Relaxed structures: PbSn4Te5

In PbSn4Te5, every Te atom was replaced by S or Se. Each began in the structure of PbSn4Te5, and the atoms and the lattice relaxed within its symmetry.

PbSn4Te5 (R-3m), relaxed in PBEsol (VASP):
{"group": "R-3m", "cell": {"a": 4.468, "c": 54.78}, "sites": [["Pb", "3a", 0, 0, 0], ["Sn", "6c", 0, 0, 0.1997], ["Sn", "6c", 0, 0, 0.4011], ["Te", "3b", 0, 0, 0.5], ["Te", "6c", 0, 0, 0.1008], ["Te", "6c", 0, 0, 0.2983]]}

PbSn4Te5 (R-3m), relaxed in TM (VASP):
{"group": "R-3m", "cell": {"a": 4.464, "c": 54.858}, "sites": [["Pb", "3a", 0, 0, 0], ["Sn", "6c", 0, 0, 0.1995], ["Sn", "6c", 0, 0, 0.4014], ["Te", "3b", 0, 0, 0.5], ["Te", "6c", 0, 0, 0.101], ["Te", "6c", 0, 0, 0.298]]}

PbSn4S5 (R-3m), relaxed in TM (VASP):
{"group": "R-3m", "cell": {"a": 4.098, "c": 50.225}, "sites": [["Pb", "3a", 0, 0, 0], ["S", "3b", 0, 0, 0.5], ["S", "6c", 0, 0, 0.1008], ["S", "6c", 0, 0, 0.298], ["Sn", "6c", 0, 0, 0.1998], ["Sn", "6c", 0, 0, 0.4013]]}

PbSn4Se5 (R-3m), relaxed in PBEsol (VASP):
{"group": "R-3m", "cell": {"a": 4.227, "c": 51.819}, "sites": [["Pb", "3a", 0, 0, 0], ["Se", "3b", 0, 0, 0.5], ["Se", "6c", 0, 0, 0.1008], ["Se", "6c", 0, 0, 0.2983], ["Sn", "6c", 0, 0, 0.1996], ["Sn", "6c", 0, 0, 0.4011]]}

PbSn4Se5 (R-3m), relaxed in TM (VASP):
{"group": "R-3m", "cell": {"a": 4.234, "c": 51.998}, "sites": [["Pb", "3a", 0, 0, 0], ["Se", "3b", 0, 0, 0.5], ["Se", "6c", 0, 0, 0.1006], ["Se", "6c", 0, 0, 0.2981], ["Sn", "6c", 0, 0, 0.2], ["Sn", "6c", 0, 0, 0.4011]]}
